Relaxed crystal structures

EuZn2Ge2 (I4/mmm), relaxed in r2SCAN:
{"group": "I4/mmm", "cell": {"a": 4.303, "c": 10.55}, "sites": [["Eu", "2a", 0, 0, 0], ["Zn", "4d", 0, 0.5, 0.25], ["Ge", "4e", 0, 0, 0.3812]]}

KPt2Ge2 (I4/mmm), relaxed in r2SCAN:
{"group": "I4/mmm", "cell": {"a": 4.072, "c": 13.61}, "sites": [["K", "2a", 0, 0, 0], ["Pt", "4d", 0, 0.5, 0.25], ["Ge", "4e", 0, 0, 0.3562]]}
